Computed properties of NaBZrO4 (I-4)

NaBZrO4 was modelled from NaBTiO4 (I-4; itself a constructed crystal) by replacing Ti by Zr.

HSE06: hybrid DFT (our DFT code), gave the structure
r2SCAN: meta-GGA DFT (our DFT code), relaxed for itself
PBEsol+SOC: plane-wave DFT (VASP), at the HSE06 geometry
RPA@r2SCAN: random-phase approximation (VASP), at the HSE06 geometry

Computing times, on virtual CPUs of a shared AMD EPYC server
Method | k-points | One run
HSE06 (our DFT code) | 5×5×5 | 64 s on 1 CPU
r2SCAN (our DFT code) | 10×10×10 | 81 s on 1 CPU
PBEsol+SOC (VASP) | 10×10×10 | not given
TPSS (VASP) | 10×10×10 | not given
HISS (our DFT code) | 3×3×3 | 30 s on 1 CPU
RPA@r2SCAN (VASP) | n/a | not given
One run is the wall time to compute the 7-atom cell from scratch, at fixed geometry with those k-points, plus any analysis of its bands, orbitals and charges, which differs between methods. Semilocal runs correct the energies, forces and stresses of HSE06 (our DFT code) and HISS (our DFT code) for a coarse k-mesh, and a single run's time leaves them out. The RPA's time for a cell covers about twenty starts of its program, on the primitive cell and several k-meshes, which count as one run.

The RPA's numerical error is about 5 meV per atom in a crystal with a clear gap and 15 in one without, or at times three times that, so it doesn't resolve smaller differences.

The crystal is tetragonal (I-4). Its primitive cell in extended XYZ format, in Å:
7
Lattice="-2.538 2.538 3.752 2.538 -2.538 3.752 2.538 2.538 -3.752" pbc="T T T"
B 2.538 0 1.876
O 1.518 -0.662 2.711
O 1.876 1.02 1.041
O 1.02 3.2 -1.041
O 0.662 1.518 4.793
Na 0 0 0
Zr 0 0 3.752

Na has 4 O at 2.38 Å; Zr has 4 O at 1.96 Å; B has 4 O at 1.48 Å.

At 0 K, HSE06 finds no imaginary vibration at the zone centre.

Property | Method and value
Band gap (eV) | HSE06 gives 5.87, r2SCAN gives 4.85, PBEsol+SOC gives 4.21
Formation energy (eV/atom) | HSE06 gives −2.719, r2SCAN gives −2.808, RPA@r2SCAN gives −2.789
Volume per atom (Å³) | HSE06 gives 13.81, r2SCAN gives 13.71
Harmonic-mean electron mass (m_e) | r2SCAN gives 0.710
Harmonic-mean hole mass (m_e) | r2SCAN gives 2.98
Highest TO phonon at Γ (cm⁻¹) | HSE06 gives 948, r2SCAN gives 928

In HSE06 the gap is indirect.